Relaxed surfaces of Mn3O4 (I41/amd)

Miller indices refer to the conventional cell with roughly a = 5.8 Å, c = 9.5 Å. A slab's termination, or an adsorbate's site, needn't be the most stable one. Unless it was free, the lattice is the bulk crystal's, which may come from another functional.

A (001) slab (24 Mn and 32 O atoms), relaxed in r2SCAN+U with the first 26 atoms held:
56
Lattice="8.1374 0 0 0 8.2118 0 0 0 23.7583" pbc="T T F"
O 4.178 0.104 9.366
O 5.994 1.923 9.37
Mn 2.038 4.09 9.437
O 0.11 4.21 9.366
O 1.925 6.029 9.37
Mn 6.107 8.196 9.437
Mn 4.072 2.037 9.451
O 2.144 2.157 9.521
O 3.959 3.976 9.517
Mn 0.004 6.143 9.451
O 6.213 6.263 9.521
O 8.028 8.081 9.517
Mn 7.112 3.079 10.629
Mn 3.043 7.185 10.629
O 3.959 2.183 11.74
O 2.144 4.002 11.736
O 8.028 6.289 11.74
O 6.213 8.108 11.736
Mn 0.004 0.016 11.807
Mn 2.038 2.069 11.82
Mn 4.072 4.122 11.807
Mn 6.107 6.175 11.82
O 1.925 0.13 11.887
O 0.11 1.949 11.891
O 5.994 4.236 11.887
O 4.178 6.055 11.891
Mn 6.403 6.466 6.481
O 6.307 4.204 6.901
O 4.177 6.373 6.904
O 6.043 0.179 7.026
O 8.024 2.263 6.998
O 0.176 6.077 7.021
O 2.232 8.084 6.999
Mn 4.104 0.111 7.103
Mn 6.138 2.173 7.111
Mn 0.116 4.137 7.093
Mn 2.154 6.195 7.105
O 4.266 1.999 7.205
O 2.001 4.316 7.199
Mn 1.022 1.034 8.146
Mn 4.987 5.037 8.261
Mn 0.918 5.225 12.993
Mn 5.091 1.017 13.109
O 0.194 0.054 14.053
O 6.068 5.951 14.06
Mn 2.068 8.09 14.149
Mn 0.035 1.941 14.157
O 1.972 1.873 14.235
Mn 6.224 4.07 14.155
O 4.244 4.188 14.24
Mn 4.185 6.128 14.166
O 6.302 2.179 14.255
O 3.956 8 14.261
O 0.112 3.889 14.359
O 2.241 6.059 14.353
Mn 2.333 3.798 14.773

A (001) slab with OH added as an adsorbate (1 H, 24 Mn and 33 O atoms, net moment 1 μB), relaxed in r2SCAN+U with the first 15 atoms held:
58
Lattice="8.1374 0 0 0 8.2118 0 0 0 23.7583" pbc="T T F"
Mn 6.403 6.466 6.483
O 6.307 4.204 6.903
O 4.177 6.373 6.906
O 6.043 0.179 7.028
O 8.024 2.263 7
O 0.176 6.077 7.023
O 2.232 8.084 7.001
Mn 4.104 0.111 7.105
Mn 6.138 2.173 7.113
Mn 0.116 4.137 7.095
Mn 2.154 6.195 7.107
O 4.266 1.999 7.207
O 2.001 4.316 7.201
Mn 1.022 1.034 8.148
Mn 4.987 5.037 8.263
O 4.215 0.102 9.342
O 1.962 6.05 9.347
Mn 6.134 0.018 9.438
Mn 4.083 2.047 9.422
O 6.035 1.971 9.35
Mn 2.047 4.096 9.407
O 0.116 4.241 9.364
O 6.236 6.268 9.431
O 2.146 2.157 9.523
Mn 0.036 6.165 9.476
O 8.065 8.095 9.516
O 3.966 3.983 9.61
Mn 3.06 7.193 10.647
Mn 7.131 3.131 10.689
O 3.993 2.147 11.714
O 6.2 8.131 11.681
Mn 0.003 0.03 11.769
Mn 2.064 2.044 11.769
Mn 4.088 4.092 11.831
Mn 6.1 6.187 11.828
O 8.008 6.324 11.837
O 1.941 0.119 11.924
O 0.121 1.948 11.897
O 2.181 3.962 11.863
O 4.188 6.059 11.905
O 6.025 4.214 12.065
Mn 5.08 1.017 13.056
Mn 2.047 4.103 14.02
O 0.152 0.093 14.137
O 1.883 2.01 14.147
Mn 8.098 2.063 14.109
O 4.111 4.28 14.069
O 6.033 6.025 14.071
Mn 8.111 6.205 14.054
Mn 2.075 0.046 14.156
O 6.218 2.232 14.202
O 8.077 4.043 14.188
Mn 6.066 4.099 14.208
Mn 4.085 6.217 14.165
O 2.112 6.257 14.347
O 3.948 8.094 14.287
O 6.013 4.206 16.046
H 5.76 3.325 16.349

A (001) slab with O added as an adsorbate (24 Mn and 33 O atoms), relaxed in r2SCAN+U with the first 15 atoms held:
57
Lattice="8.1374 0 0 0 8.2118 0 0 0 23.7583" pbc="T T F"
Mn 6.403 6.466 6.483
O 6.307 4.204 6.903
O 4.177 6.373 6.906
O 6.043 0.179 7.028
O 8.024 2.263 7
O 0.176 6.077 7.023
O 2.232 8.084 7.001
Mn 4.104 0.111 7.105
Mn 6.138 2.173 7.113
Mn 0.116 4.137 7.095
Mn 2.154 6.195 7.107
O 4.266 1.999 7.207
O 2.001 4.316 7.201
Mn 1.022 1.034 8.148
Mn 4.987 5.037 8.263
O 6.025 1.963 9.333
O 0.131 4.244 9.341
Mn 6.127 0.017 9.417
O 4.2 0.096 9.353
Mn 4.073 2.039 9.439
Mn 2.052 4.09 9.397
O 1.976 6.052 9.359
O 6.247 6.275 9.395
Mn 0.048 6.169 9.457
O 8.067 8.103 9.503
O 2.138 2.152 9.559
O 3.956 3.977 9.615
Mn 7.159 3.105 10.637
Mn 3.038 7.212 10.694
O 6.205 8.143 11.628
Mn 0.009 0.053 11.726
O 4.01 2.145 11.755
Mn 4.105 4.093 11.832
Mn 6.116 6.198 11.774
O 8.037 6.337 11.782
O 0.126 1.976 11.923
Mn 2.08 2.035 11.87
O 6.036 4.249 11.902
O 4.206 6.058 11.913
O 1.917 0.101 12.025
O 2.209 3.943 12.003
Mn 5.179 1.041 13.071
Mn 0.135 6.089 13.914
O 7.743 0.252 13.998
O 6.144 6.047 14.069
Mn 4.204 6.226 14.141
O 1.847 1.912 14.247
Mn 8.059 2.138 14.152
Mn 2.182 3.997 14.187
Mn 6.142 4.146 14.163
O 4.226 4.303 14.201
O 6.201 2.305 14.283
O 4.061 8.105 14.277
O -0.001 4.055 14.392
O 2.28 6.207 14.366
Mn 2.194 8.178 14.355
O 0.414 7.871 15.057

A (001) slab with O added as an adsorbate (24 Mn and 33 O atoms), relaxed in r2SCAN+U with the first 15 atoms held:
57
Lattice="8.1374 0 0 0 8.2118 0 0 0 23.7583" pbc="T T F"
Mn 6.403 6.466 6.483
O 6.307 4.204 6.903
O 4.177 6.373 6.906
O 6.043 0.179 7.028
O 8.024 2.263 7
O 0.176 6.077 7.023
O 2.232 8.084 7.001
Mn 4.104 0.111 7.105
Mn 6.138 2.173 7.113
Mn 0.116 4.137 7.095
Mn 2.154 6.195 7.107
O 4.266 1.999 7.207
O 2.001 4.316 7.201
Mn 1.022 1.034 8.148
Mn 4.987 5.037 8.263
O 4.215 0.102 9.34
O 6.035 1.97 9.349
O 1.962 6.051 9.345
Mn 6.134 0.02 9.44
Mn 4.083 2.046 9.422
Mn 2.046 4.096 9.41
O 0.116 4.243 9.361
O 6.235 6.269 9.438
O 2.146 2.156 9.522
Mn 0.038 6.166 9.478
O 8.063 8.096 9.518
O 3.966 3.982 9.607
Mn 3.058 7.196 10.648
Mn 7.135 3.129 10.684
O 3.995 2.146 11.713
O 6.196 8.134 11.692
Mn 0 0.032 11.774
Mn 2.062 2.043 11.769
O 2.18 3.961 11.848
Mn 4.083 4.094 11.823
Mn 6.099 6.191 11.816
O 8.003 6.326 11.835
O 1.937 0.119 11.921
O 0.118 1.947 11.894
O 4.19 6.066 11.905
O 6.023 4.221 12.046
Mn 5.074 1.023 13.07
Mn 2.053 4.095 14.021
O 4.122 4.283 14.045
O 0.146 0.09 14.13
O 1.883 2.001 14.134
Mn 8.1 2.06 14.117
O 8.077 4.038 14.138
O 6.039 6.001 14.128
Mn 8.116 6.197 14.06
Mn 2.07 0.041 14.157
O 6.217 2.241 14.203
Mn 6.074 4.091 14.161
Mn 4.082 6.213 14.157
O 2.109 6.26 14.336
O 3.943 8.089 14.278
O 6.073 4.12 15.979

A (001) slab with O added as an adsorbate (24 Mn and 33 O atoms, net moment 2 μB), relaxed in r2SCAN+U with the first 15 atoms held:
57
Lattice="8.1374 0 0 0 8.2118 0 0 0 23.7583" pbc="T T F"
Mn 6.403 6.466 6.483
O 6.307 4.204 6.903
O 4.177 6.373 6.906
O 6.043 0.179 7.028
O 8.024 2.263 7
O 0.176 6.077 7.023
O 2.232 8.084 7.001
Mn 4.104 0.111 7.105
Mn 6.138 2.173 7.113
Mn 0.116 4.137 7.095
Mn 2.154 6.195 7.107
O 4.266 1.999 7.207
O 2.001 4.316 7.201
Mn 1.022 1.034 8.148
Mn 4.987 5.037 8.263
O 4.215 0.102 9.342
O 6.035 1.97 9.35
O 1.962 6.05 9.347
Mn 6.134 0.019 9.439
Mn 4.083 2.047 9.423
Mn 2.047 4.096 9.407
O 0.116 4.241 9.363
O 6.235 6.268 9.436
O 2.146 2.157 9.524
Mn 0.036 6.165 9.476
O 8.064 8.096 9.517
O 3.966 3.984 9.61
Mn 3.061 7.194 10.646
Mn 7.132 3.131 10.688
O 3.994 2.146 11.713
O 6.199 8.131 11.685
Mn 0.002 0.031 11.769
Mn 2.065 2.044 11.771
Mn 4.089 4.091 11.831
Mn 6.1 6.187 11.827
O 8.007 6.323 11.835
O 1.94 0.118 11.922
O 0.122 1.948 11.898
O 2.183 3.962 11.868
O 4.19 6.061 11.906
O 6.025 4.217 12.058
Mn 5.081 1.023 13.062
Mn 2.057 4.093 14.031
Mn 8.124 6.2 14.045
O 0.154 0.088 14.133
O 1.886 2.004 14.145
Mn 8.101 2.058 14.113
O 4.119 4.282 14.067
O 6.038 6.031 14.075
Mn 2.076 0.044 14.156
O 6.224 2.236 14.205
O 8.082 4.039 14.184
Mn 6.073 4.095 14.211
Mn 4.08 6.217 14.154
O 2.115 6.254 14.342
O 3.947 8.091 14.278
O 6.041 4.329 15.984

A (001) slab with O2H added as an adsorbate (1 H, 24 Mn and 34 O atoms, net moment 1 μB), relaxed in r2SCAN+U with the first 15 atoms held:
59
Lattice="8.1374 0 0 0 8.2118 0 0 0 23.7583" pbc="T T F"
Mn 6.403 6.466 6.483
O 6.307 4.204 6.903
O 4.177 6.373 6.906
O 6.043 0.179 7.028
O 8.024 2.263 7
O 0.176 6.077 7.023
O 2.232 8.084 7.001
Mn 4.104 0.111 7.105
Mn 6.138 2.173 7.113
Mn 0.116 4.137 7.095
Mn 2.154 6.195 7.107
O 4.266 1.999 7.207
O 2.001 4.316 7.201
Mn 1.022 1.034 8.148
Mn 4.987 5.037 8.263
O 4.214 0.101 9.342
O 6.035 1.968 9.346
O 1.964 6.049 9.347
Mn 6.135 0.018 9.435
Mn 4.083 2.045 9.426
Mn 2.048 4.094 9.406
O 0.119 4.239 9.36
O 6.237 6.27 9.424
O 2.145 2.155 9.529
Mn 0.039 6.164 9.476
O 8.065 8.095 9.516
O 3.964 3.982 9.612
Mn 3.061 7.193 10.649
Mn 7.14 3.12 10.682
O 3.998 2.142 11.717
O 6.201 8.126 11.684
Mn 0.004 0.027 11.768
Mn 2.068 2.04 11.781
Mn 4.092 4.086 11.834
Mn 6.101 6.183 11.815
O 8.011 6.319 11.822
O 1.94 0.113 11.927
O 0.124 1.943 11.908
O 2.189 3.954 11.888
O 4.187 6.054 11.911
O 6.024 4.222 12.015
Mn 5.091 1.02 13.068
Mn 0.005 6.179 14.025
Mn 8.105 2.041 14.13
Mn 2.071 4.073 14.057
O 4.137 4.277 14.113
O 6.043 6.028 14.1
Mn 4.086 6.209 14.135
Mn 2.08 0.031 14.165
O 0.157 0.07 14.154
O 1.892 1.985 14.161
O 6.232 2.22 14.22
O 8.093 4.021 14.219
Mn 6.098 4.091 14.222
O 2.123 6.247 14.341
O 3.955 8.083 14.282
O 6.098 4.26 16.197
H 6.448 6.062 16.504
O 6.966 5.248 16.632

A (001) slab with O2H added as an adsorbate (1 H, 24 Mn and 34 O atoms, net moment 1 μB), relaxed in r2SCAN+U with the first 15 atoms held:
59
Lattice="8.1374 0 0 0 8.2118 0 0 0 23.7583" pbc="T T F"
Mn 6.403 6.466 6.483
O 6.307 4.204 6.903
O 4.177 6.373 6.906
O 6.043 0.179 7.028
O 8.024 2.263 7
O 0.176 6.077 7.023
O 2.232 8.084 7.001
Mn 4.104 0.111 7.105
Mn 6.138 2.173 7.113
Mn 0.116 4.137 7.095
Mn 2.154 6.195 7.107
O 4.266 1.999 7.207
O 2.001 4.316 7.201
Mn 1.022 1.034 8.148
Mn 4.987 5.037 8.263
O 4.215 0.101 9.342
O 6.035 1.969 9.346
O 1.964 6.05 9.346
Mn 6.135 0.019 9.436
Mn 4.083 2.046 9.426
Mn 2.048 4.095 9.405
O 0.119 4.24 9.36
O 6.237 6.272 9.425
O 2.145 2.156 9.529
Mn 0.039 6.165 9.475
O 8.066 8.097 9.517
O 3.964 3.983 9.613
Mn 3.057 7.196 10.647
Mn 7.142 3.121 10.681
O 3.997 2.145 11.718
O 6.201 8.133 11.683
Mn 0.004 0.029 11.772
Mn 2.067 2.043 11.78
Mn 4.09 4.089 11.827
Mn 6.102 6.188 11.811
O 8.01 6.323 11.829
O 1.942 0.117 11.93
O 0.124 1.946 11.906
O 2.188 3.959 11.887
O 4.185 6.057 11.905
O 6.024 4.222 12.014
Mn 5.091 1.027 13.069
Mn 0.002 6.188 14.046
O 0.159 0.08 14.148
Mn 8.106 2.051 14.125
Mn 2.073 4.081 14.053
O 4.135 4.283 14.104
O 6.04 6.038 14.064
Mn 4.082 6.216 14.123
Mn 2.082 0.04 14.164
O 1.893 1.995 14.161
O 6.231 2.231 14.216
O 8.097 4.029 14.193
Mn 6.102 4.103 14.199
O 2.123 6.254 14.342
O 3.956 8.09 14.287
O 6.144 4.292 16.166
H 6.378 6.11 16.492
O 6.967 5.341 16.571

A (001) slab with O2H added as an adsorbate (1 H, 24 Mn and 34 O atoms, net moment 1 μB), relaxed in r2SCAN+U with the first 15 atoms held:
59
Lattice="8.1374 0 0 0 8.2118 0 0 0 23.7583" pbc="T T F"
Mn 6.403 6.466 6.483
O 6.307 4.204 6.903
O 4.177 6.373 6.906
O 6.043 0.179 7.028
O 8.024 2.263 7
O 0.176 6.077 7.023
O 2.232 8.084 7.001
Mn 4.104 0.111 7.105
Mn 6.138 2.173 7.113
Mn 0.116 4.137 7.095
Mn 2.154 6.195 7.107
O 4.266 1.999 7.207
O 2.001 4.316 7.201
Mn 1.022 1.034 8.148
Mn 4.987 5.037 8.263
O 4.214 0.102 9.342
O 6.035 1.97 9.348
O 1.963 6.05 9.347
Mn 6.135 0.019 9.438
Mn 4.083 2.046 9.424
Mn 2.047 4.096 9.406
O 0.118 4.241 9.361
O 6.237 6.271 9.427
O 2.145 2.157 9.527
Mn 0.038 6.166 9.476
O 8.066 8.097 9.519
O 3.964 3.983 9.61
Mn 3.056 7.197 10.647
Mn 7.139 3.124 10.683
O 3.995 2.147 11.716
O 6.199 8.133 11.684
Mn 0.002 0.029 11.775
Mn 2.064 2.043 11.776
Mn 4.088 4.09 11.826
Mn 6.101 6.189 11.819
O 8.008 6.324 11.839
O 1.94 0.117 11.93
O 0.122 1.946 11.902
O 2.185 3.96 11.875
O 4.184 6.055 11.904
O 6.022 4.22 12.026
Mn 5.09 1.031 13.067
Mn 2.064 4.093 14.037
Mn 8.102 2.059 14.123
O 4.129 4.286 14.113
O 6.03 6.038 14.075
Mn 4.077 6.218 14.126
Mn 8.128 6.2 14.069
Mn 2.078 0.046 14.16
O 0.155 0.088 14.156
O 1.89 2.004 14.153
O 6.227 2.237 14.217
O 8.095 4.036 14.174
Mn 6.096 4.108 14.196
O 2.117 6.257 14.342
O 3.952 8.093 14.28
O 6.179 4.266 16.153
O 7.03 5.306 16.541
H 6.428 6.068 16.576

A (001) slab with OH added as an adsorbate (1 H, 24 Mn and 33 O atoms, net moment 1 μB), relaxed in r2SCAN+U with the first 15 atoms held:
58
Lattice="8.1374 0 0 0 8.2118 0 0 0 23.7583" pbc="T T F"
Mn 6.403 6.466 6.483
O 6.307 4.204 6.903
O 4.177 6.373 6.906
O 6.043 0.179 7.028
O 8.024 2.263 7
O 0.176 6.077 7.023
O 2.232 8.084 7.001
Mn 4.104 0.111 7.105
Mn 6.138 2.173 7.113
Mn 0.116 4.137 7.095
Mn 2.154 6.195 7.107
O 4.266 1.999 7.207
O 2.001 4.316 7.201
Mn 1.022 1.034 8.148
Mn 4.987 5.037 8.263
O 6.029 1.96 9.335
O 0.126 4.248 9.346
Mn 6.135 0.018 9.437
O 4.207 0.094 9.358
Mn 4.076 2.038 9.422
Mn 2.046 4.094 9.406
O 1.97 6.06 9.36
O 6.244 6.277 9.414
O 2.14 2.144 9.539
Mn 0.045 6.173 9.475
O 8.074 8.103 9.53
O 3.955 3.975 9.593
Mn 7.156 3.105 10.645
Mn 3.033 7.215 10.688
O 4.002 2.157 11.716
O 6.2 8.132 11.682
Mn 0.004 0.033 11.805
Mn 2.072 2.046 11.805
Mn 4.092 4.1 11.791
Mn 6.102 6.188 11.786
O 8.01 6.326 11.834
O 0.123 1.952 11.903
O 2.183 3.964 11.857
O 6.015 4.239 11.908
O 4.191 6.056 11.896
O 1.969 0.111 12.074
Mn 5.105 1.04 13.059
Mn 2.049 4.106 14.012
O 0.139 0.096 14.065
O 1.896 2.023 14.067
Mn 6.08 4.08 14.148
O 4.126 4.288 14.143
O 6.037 6.009 14.134
Mn 4.077 6.217 14.113
Mn 8.116 6.212 14.054
Mn 2.059 0.059 14.209
Mn 8.102 2.053 14.159
O 2.109 6.241 14.191
O 3.925 8.097 14.216
O 6.226 2.205 14.274
O 8.067 4.037 14.339
O 1.939 0.114 16.048
H 2.826 0.334 16.359

A (001) slab with O added as an adsorbate (24 Mn and 33 O atoms), relaxed in r2SCAN+U with the first 15 atoms held:
57
Lattice="8.1374 0 0 0 8.2118 0 0 0 23.7583" pbc="T T F"
Mn 6.403 6.466 6.483
O 6.307 4.204 6.903
O 4.177 6.373 6.906
O 6.043 0.179 7.028
O 8.024 2.263 7
O 0.176 6.077 7.023
O 2.232 8.084 7.001
Mn 4.104 0.111 7.105
Mn 6.138 2.173 7.113
Mn 0.116 4.137 7.095
Mn 2.154 6.195 7.107
O 4.266 1.999 7.207
O 2.001 4.316 7.201
Mn 1.022 1.034 8.148
Mn 4.987 5.037 8.263
O 6.028 1.961 9.334
O 0.124 4.249 9.346
Mn 6.133 0.02 9.438
O 4.207 0.096 9.355
Mn 4.076 2.04 9.422
Mn 2.045 4.096 9.408
O 1.967 6.061 9.357
O 6.243 6.28 9.415
O 2.14 2.146 9.534
Mn 0.043 6.174 9.475
O 8.072 8.106 9.54
O 3.956 3.977 9.595
Mn 7.151 3.108 10.645
Mn 3.036 7.211 10.682
O 4.005 2.157 11.719
O 6.194 8.139 11.696
Mn 8.133 0.038 11.796
Mn 2.071 2.05 11.798
O 2.185 3.966 11.85
Mn 4.094 4.102 11.796
Mn 6.099 6.194 11.791
O 8.007 6.335 11.832
O 0.116 1.951 11.901
O 6.017 4.246 11.908
O 4.193 6.062 11.899
O 1.96 0.112 12.047
Mn 5.093 1.043 13.082
O 1.897 2.007 14.036
Mn 2.068 4.094 14.02
Mn 8.131 6.193 14.042
O 0.155 0.088 14.084
O 4.139 4.29 14.138
O 6.047 6.015 14.136
O 2.119 6.24 14.141
Mn 4.084 6.219 14.125
Mn 2.056 0.048 14.162
Mn 8.109 2.057 14.156
Mn 6.089 4.083 14.154
O 3.905 8.102 14.232
O 6.234 2.208 14.268
O 8.074 4.037 14.334
O 1.848 0.068 15.959

A (001) slab with O added as an adsorbate (24 Mn and 33 O atoms, net moment 2 μB), relaxed in r2SCAN+U with the first 15 atoms held:
57
Lattice="8.1374 0 0 0 8.2118 0 0 0 23.7583" pbc="T T F"
Mn 6.403 6.466 6.483
O 6.307 4.204 6.903
O 4.177 6.373 6.906
O 6.043 0.179 7.028
O 8.024 2.263 7
O 0.176 6.077 7.023
O 2.232 8.084 7.001
Mn 4.104 0.111 7.105
Mn 6.138 2.173 7.113
Mn 0.116 4.137 7.095
Mn 2.154 6.195 7.107
O 4.266 1.999 7.207
O 2.001 4.316 7.201
Mn 1.022 1.034 8.148
Mn 4.987 5.037 8.263
O 6.029 1.961 9.336
O 0.125 4.247 9.346
Mn 6.134 0.019 9.437
O 4.207 0.095 9.359
Mn 4.075 2.038 9.423
Mn 2.046 4.094 9.407
O 1.97 6.06 9.36
O 6.244 6.278 9.413
O 2.139 2.145 9.54
Mn 0.045 6.172 9.473
O 8.074 8.103 9.531
O 3.954 3.976 9.594
Mn 7.157 3.104 10.646
Mn 3.031 7.216 10.689
O 4.002 2.158 11.716
O 6.203 8.132 11.683
Mn 0.006 0.033 11.798
Mn 2.072 2.045 11.809
Mn 4.091 4.1 11.793
Mn 6.101 6.188 11.785
O 8.011 6.325 11.828
O 0.121 1.951 11.908
O 2.182 3.963 11.867
O 6.015 4.239 11.907
O 4.19 6.056 11.895
O 1.964 0.11 12.071
Mn 5.106 1.044 13.057
Mn 2.06 4.099 14.028
Mn 8.122 6.198 14.031
O 0.143 0.089 14.091
O 1.897 2.014 14.074
Mn 6.083 4.08 14.149
O 4.132 4.288 14.145
O 6.043 6.009 14.129
Mn 4.082 6.217 14.119
Mn 2.066 0.056 14.224
Mn 8.104 2.053 14.156
O 2.111 6.242 14.197
O 3.927 8.095 14.201
O 6.231 2.206 14.267
O 8.071 4.034 14.336
O 1.937 0.099 16.011

A (001) slab with O2H added as an adsorbate (1 H, 24 Mn and 34 O atoms, net moment 1 μB), relaxed in r2SCAN+U with the first 15 atoms held:
59
Lattice="8.1374 0 0 0 8.2118 0 0 0 23.7583" pbc="T T F"
Mn 6.403 6.466 6.483
O 6.307 4.204 6.903
O 4.177 6.373 6.906
O 6.043 0.179 7.028
O 8.024 2.263 7
O 0.176 6.077 7.023
O 2.232 8.084 7.001
Mn 4.104 0.111 7.105
Mn 6.138 2.173 7.113
Mn 0.116 4.137 7.095
Mn 2.154 6.195 7.107
O 4.266 1.999 7.207
O 2.001 4.316 7.201
Mn 1.022 1.034 8.148
Mn 4.987 5.037 8.263
O 6.03 1.962 9.337
O 0.124 4.247 9.347
Mn 6.135 0.018 9.436
O 4.209 0.096 9.355
Mn 4.076 2.04 9.424
Mn 2.046 4.094 9.404
O 1.969 6.058 9.357
O 6.242 6.276 9.417
O 2.14 2.148 9.538
Mn 0.044 6.172 9.474
O 8.072 8.102 9.529
O 3.955 3.978 9.597
Mn 7.156 3.106 10.648
Mn 3.041 7.208 10.678
O 4.001 2.158 11.717
O 6.203 8.131 11.684
Mn 0.005 0.033 11.8
Mn 2.07 2.047 11.807
Mn 4.09 4.1 11.799
Mn 6.101 6.188 11.792
O 8.01 6.325 11.837
O 0.119 1.953 11.914
O 2.182 3.963 11.874
O 6.014 4.239 11.913
O 4.19 6.057 11.907
O 1.96 0.116 12.026
Mn 5.106 1.04 13.054
Mn 2.058 4.094 14.036
Mn 8.123 6.202 14.048
O 0.15 0.09 14.104
O 1.89 2.012 14.11
O 6.045 6.004 14.145
Mn 4.088 6.21 14.134
Mn 2.071 0.035 14.207
Mn 8.103 2.05 14.152
Mn 6.084 4.074 14.153
O 4.135 4.281 14.156
O 2.116 6.233 14.224
O 3.948 8.094 14.228
O 6.225 2.198 14.281
O 8.066 4.033 14.343
O 1.963 0.046 16.186
H 3.734 0.07 16.742
O 3.021 7.622 16.803

A (001) slab with O2H added as an adsorbate (1 H, 24 Mn and 34 O atoms, net moment 1 μB), relaxed in r2SCAN+U with the first 15 atoms held:
59
Lattice="8.1374 0 0 0 8.2118 0 0 0 23.7583" pbc="T T F"
Mn 6.403 6.466 6.483
O 6.307 4.204 6.903
O 4.177 6.373 6.906
O 6.043 0.179 7.028
O 8.024 2.263 7
O 0.176 6.077 7.023
O 2.232 8.084 7.001
Mn 4.104 0.111 7.105
Mn 6.138 2.173 7.113
Mn 0.116 4.137 7.095
Mn 2.154 6.195 7.107
O 4.266 1.999 7.207
O 2.001 4.316 7.201
Mn 1.022 1.034 8.148
Mn 4.987 5.037 8.263
O 6.03 1.962 9.338
O 0.123 4.247 9.348
Mn 6.135 0.019 9.437
O 4.209 0.097 9.354
Mn 4.076 2.04 9.424
Mn 2.045 4.095 9.404
O 1.968 6.058 9.356
O 6.241 6.276 9.419
O 2.139 2.148 9.538
Mn 0.042 6.172 9.476
O 8.071 8.102 9.529
O 3.955 3.977 9.597
Mn 7.157 3.105 10.653
Mn 3.041 7.209 10.677
O 4 2.157 11.722
O 6.201 8.131 11.684
Mn 0.003 0.035 11.801
Mn 2.069 2.046 11.803
Mn 4.089 4.098 11.798
Mn 6.097 6.188 11.793
O 8.007 6.324 11.839
O 0.122 1.957 11.924
O 2.18 3.964 11.867
O 6.012 4.238 11.914
O 4.183 6.052 11.909
O 1.953 0.119 12.013
Mn 5.104 1.034 13.061
Mn 2.042 4.116 14.008
Mn 8.109 6.207 14.048
O 0.147 0.088 14.1
O 1.902 2.031 14.144
O 6.038 6.002 14.139
Mn 4.081 6.21 14.142
Mn 2.07 0.042 14.219
Mn 8.104 2.049 14.17
Mn 6.078 4.073 14.152
O 4.125 4.279 14.17
O 3.936 8.083 14.212
O 6.226 2.199 14.275
O 8.06 4.034 14.349
O 2.105 6.243 14.272
O 1.904 0.211 16.215
H 2.872 1.774 16.421
O 2.973 0.864 16.761

A (001) slab with O2H added as an adsorbate (1 H, 24 Mn and 34 O atoms, net moment 1 μB), relaxed in r2SCAN+U with the first 15 atoms held:
59
Lattice="8.1374 0 0 0 8.2118 0 0 0 23.7583" pbc="T T F"
Mn 6.403 6.466 6.483
O 6.307 4.204 6.903
O 4.177 6.373 6.906
O 6.043 0.179 7.028
O 8.024 2.263 7
O 0.176 6.077 7.023
O 2.232 8.084 7.001
Mn 4.104 0.111 7.105
Mn 6.138 2.173 7.113
Mn 0.116 4.137 7.095
Mn 2.154 6.195 7.107
O 4.266 1.999 7.207
O 2.001 4.316 7.201
Mn 1.022 1.034 8.148
Mn 4.987 5.037 8.263
O 6.03 1.962 9.337
O 0.124 4.247 9.347
Mn 6.135 0.019 9.436
O 4.209 0.096 9.355
Mn 4.076 2.04 9.424
Mn 2.045 4.095 9.405
O 1.968 6.058 9.357
O 6.242 6.277 9.417
O 2.139 2.148 9.538
Mn 0.043 6.172 9.474
O 8.072 8.103 9.529
O 3.955 3.977 9.596
Mn 7.155 3.107 10.649
Mn 3.039 7.209 10.679
O 4 2.159 11.717
O 6.204 8.132 11.684
Mn 0.005 0.033 11.799
Mn 2.069 2.049 11.807
Mn 4.089 4.102 11.801
Mn 6.102 6.189 11.793
O 8.01 6.326 11.838
O 0.118 1.953 11.915
O 2.181 3.964 11.874
O 6.014 4.24 11.913
O 4.19 6.058 11.907
O 1.96 0.117 12.025
Mn 5.106 1.041 13.053
Mn 2.057 4.093 14.038
Mn 8.122 6.202 14.049
O 0.153 0.088 14.109
O 1.888 2.012 14.106
O 6.044 6.004 14.146
Mn 4.088 6.21 14.136
Mn 2.073 0.033 14.208
Mn 8.102 2.049 14.153
Mn 6.084 4.073 14.154
O 4.134 4.281 14.153
O 2.114 6.234 14.23
O 3.953 8.095 14.234
O 6.225 2.198 14.281
O 8.064 4.032 14.343
O 2.001 0.062 16.19
H 3.806 0.025 16.61
O 3.066 7.629 16.783

A (001) slab (24 Mn and 32 O atoms), relaxed in r2SCAN+U with the first 15 atoms held:
56
Lattice="8.1374 0 0 0 8.2118 0 0 0 23.7583" pbc="T T F"
Mn 6.403 6.466 6.483
O 6.307 4.204 6.903
O 4.177 6.373 6.906
O 6.043 0.179 7.028
O 8.024 2.263 7
O 0.176 6.077 7.023
O 2.232 8.084 7.001
Mn 4.104 0.111 7.105
Mn 6.138 2.173 7.113
Mn 0.116 4.137 7.095
Mn 2.154 6.195 7.107
O 4.266 1.999 7.207
O 2.001 4.316 7.201
Mn 1.022 1.034 8.148
Mn 4.987 5.037 8.263
O 4.212 0.1 9.348
O 6.032 1.964 9.34
O 0.123 4.245 9.35
O 1.966 6.053 9.349
Mn 6.134 0.02 9.435
Mn 4.079 2.044 9.428
Mn 2.047 4.096 9.398
O 6.238 6.277 9.42
O 2.141 2.156 9.535
Mn 0.04 6.17 9.473
O 8.066 8.101 9.522
O 3.957 3.983 9.606
Mn 7.158 3.104 10.659
Mn 3.06 7.191 10.66
O 4.004 2.152 11.73
O 6.204 8.131 11.694
Mn 0.007 0.035 11.781
Mn 2.071 2.048 11.797
Mn 4.092 4.097 11.819
Mn 6.102 6.189 11.802
O 8.014 6.323 11.829
O 1.944 0.12 11.931
O 0.124 1.955 11.934
O 2.19 3.961 11.912
O 6.017 4.241 11.917
O 4.188 6.059 11.935
Mn 5.1 1.025 13.082
Mn 0.011 6.178 14.021
O 0.174 0.064 14.15
Mn 2.086 4.069 14.078
O 6.069 5.992 14.149
Mn 2.098 0.022 14.166
O 1.905 1.977 14.181
Mn 8.119 2.028 14.165
Mn 6.106 4.062 14.159
O 4.161 4.273 14.179
Mn 4.114 6.202 14.168
O 6.243 2.187 14.278
O 3.971 8.079 14.292
O 8.082 4.015 14.354
O 2.138 6.246 14.36
